Relaxed structures from a DFT study of interstitial Fe in SiC (P63mc)

They can include metastable forms and reference structures, such as a clean host or a free molecule. Learned potentials proposed many of the starting structures, and made any amorphous part.

A periodic cell (C80FeSi80, charge -2), relaxed in HSE06:
161
Lattice="-6.1558 10.6622 0 7.6948 -2.6655 -10.0772 -12.3116 -5.3311 0" pbc="T T T"
Si -3.08 -5.334 -10.072
Si -7.698 -2.663 -10.071
Si 4.637 -2.677 -10.073
Si -6.159 0 -10.07
Si 6.156 -0.004 -10.071
Si -7.715 2.654 -10.07
Si -4.622 2.664 -10.076
Si -1.538 2.667 -10.073
Si 1.54 2.689 -10.072
Si -3.078 5.33 -10.072
Fe 1.537 6.218 -8.805
C -6.158 -5.315 -8.184
C -3.074 -5.309 -8.186
C -7.681 -2.675 -8.183
C -4.614 -2.665 -8.189
C -1.536 -2.659 -8.194
C 1.537 -2.665 -8.193
C 4.602 -2.658 -8.191
C -6.133 -0.007 -8.182
C -3.074 -0.007 -8.191
C 0.003 0.001 -8.193
C 3.082 0.002 -8.19
C -1.557 2.648 -8.187
C -7.681 2.674 -8.187
C -4.62 2.661 -8.186
C 1.54 2.65 -8.191
C -6.165 5.333 -8.19
C -3.104 5.322 -8.186
C -9.129 -0.058 -8.139
C -10.771 2.785 -8.14
C -0.107 5.269 -8.141
Si -4.618 -6.206 -7.552
Si -6.156 -3.555 -7.559
Si 0 -3.553 -7.566
Si -3.074 -3.548 -7.564
Si -7.682 -0.895 -7.551
Si -4.608 -0.891 -7.56
Si -1.532 -0.885 -7.565
Si 1.544 -0.886 -7.567
Si 4.623 -0.888 -7.563
Si -6.16 1.77 -7.56
Si -3.082 1.768 -7.561
Si -0.002 1.785 -7.567
Si 3.082 1.783 -7.563
Si -7.705 4.444 -7.562
Si -4.63 4.44 -7.561
Si -1.555 4.433 -7.554
Si -3.075 7.101 -7.567
Si -9.216 1.788 -7.54
Si 1.539 4.422 -7.542
Si -0.019 7.117 -7.542
C -7.692 -6.22 -5.664
C -9.232 -3.552 -5.663
C -6.154 -3.554 -5.66
C -3.078 -3.55 -5.671
C -4.611 -0.891 -5.663
C -1.536 -0.886 -5.673
C 1.542 -0.887 -5.674
C -6.158 1.774 -5.66
C -3.083 1.772 -5.664
C -0.002 1.783 -5.672
C -7.7 4.444 -5.663
C -4.626 4.44 -5.664
C -1.561 4.43 -5.653
C -10.773 4.464 -5.65
C -6.156 7.108 -5.674
C -3.075 7.103 -5.672
C -10.773 -0.891 -5.647
C -7.675 -0.899 -5.648
C -12.315 1.778 -5.647
C -9.23 1.78 -5.644
Si -1.541 -2.665 -5.051
Si -9.228 -0.003 -5.052
Si 0.003 0.008 -5.052
Si -10.774 2.672 -5.052
Si -0.008 5.327 -5.053
Si -4.61 7.994 -5.053
Si -6.155 -5.329 -5.035
Si -10.773 -2.661 -5.039
Si -7.691 -2.666 -5.035
Si -4.616 -2.667 -5.041
Si -6.152 -0.005 -5.035
Si -3.075 -0.003 -5.042
Si 3.08 0.001 -5.045
Si -7.698 2.665 -5.036
Si -4.62 2.663 -5.04
Si -1.544 2.665 -5.039
Si -9.238 5.336 -5.038
Si -6.161 5.331 -5.044
Si -3.082 5.327 -5.039
Si -1.536 7.993 -5.039
C -9.234 -5.332 -3.158
C -10.773 -2.667 -3.15
C -4.618 -2.667 -3.153
C -12.315 -0.002 -3.151
C -9.23 -0.001 -3.15
C -3.076 -0.001 -3.157
C 0.001 0.006 -3.179
C -13.853 2.666 -3.15
C -10.773 2.668 -3.151
C -1.54 2.662 -3.151
C -9.233 5.333 -3.15
C -6.157 5.333 -3.158
C -3.081 5.332 -3.151
C -7.7 7.994 -3.178
C -4.612 7.994 -3.179
C -7.696 -2.67 -3.145
C -6.151 0 -3.145
C -7.691 2.668 -3.146
C -4.616 2.666 -3.15
C -12.316 5.332 -3.145
Si -10.776 -4.447 -2.521
Si -7.7 -4.446 -2.512
Si -12.313 -1.779 -2.519
Si -9.236 -1.777 -2.519
Si -6.156 -1.779 -2.517
Si -3.073 -1.779 -2.522
Si -13.853 0.888 -2.519
Si -10.774 0.888 -2.527
Si -7.694 0.889 -2.52
Si -4.611 0.888 -2.514
Si -1.534 0.884 -2.521
Si -15.395 3.553 -2.521
Si -12.313 3.552 -2.518
Si -9.235 3.556 -2.519
Si -6.154 3.559 -2.515
Si -3.075 3.555 -2.517
Si -10.773 6.219 -2.517
Si -7.693 6.225 -2.52
Si -4.619 6.226 -2.521
Si -6.155 8.886 -2.54
C -6.156 8.885 -0.753
C -10.766 -4.432 -0.635
C -12.312 -1.777 -0.624
C -9.235 -1.774 -0.624
C -6.161 -1.779 -0.624
C -13.85 0.889 -0.623
C -10.773 0.887 -0.628
C -7.692 0.891 -0.625
C -4.61 0.887 -0.623
C -1.545 0.898 -0.635
C -15.377 3.555 -0.634
C -12.31 3.552 -0.623
C -9.234 3.552 -0.625
C -6.152 3.561 -0.624
C -3.075 3.556 -0.624
C -13.858 6.216 -0.62
C -10.776 6.218 -0.623
C -7.701 6.208 -0.635
C -4.611 6.21 -0.635
C -9.249 8.884 -0.636
Si -12.312 -5.315 -0.009
Si -7.7 -2.669 -0.001
Si -12.314 -0.002 -0.001
Si -9.232 0.001 -0.005
Si -6.15 0 -0.003
Si -16.915 2.658 -0.009
Si -10.772 2.664 -0.003
Si -7.689 2.671 -0.004
Si -4.613 2.667 -0.001
Si -7.71 7.988 -0.01
